Relaxed structures from a DFT study of rutile TiO2; (001) film at -1% biaxial strain

They can include metastable forms, forms that only their symmetry keeps from distorting, and reference structures, such as a clean host or a free molecule. Many lattices were held, and may come from another functional. Learned potentials proposed many of the starting structures, and made any amorphous part.

A crystal, started in the rutile structure (TiO2), relaxed in PBEsol while clamped as a (001) film:
{"group": "P4_2/mnm", "cell": {"a": 4.547, "c": 2.958}, "sites": [["O", "4g", 0.1959, 0.8041, 0], ["Ti", "2b", 0, 0, 0.5]]}

A crystal, started in the rutile structure (TiO2), relaxed in r2SCAN+rVV10 while clamped as a (001) film:
{"group": "P4_2/mnm", "cell": {"a": 4.538, "c": 2.971}, "sites": [["O", "4g", 0.1959, 0.8041, 0], ["Ti", "2b", 0, 0, 0.5]]}

A crystal, started in the rutile structure (TiO2), relaxed in LDA while clamped as a (001) film:
{"group": "P4_2/mnm", "cell": {"a": 4.506, "c": 2.939}, "sites": [["O", "4g", 0.1962, 0.8038, 0], ["Ti", "2b", 0, 0, 0.5]]}
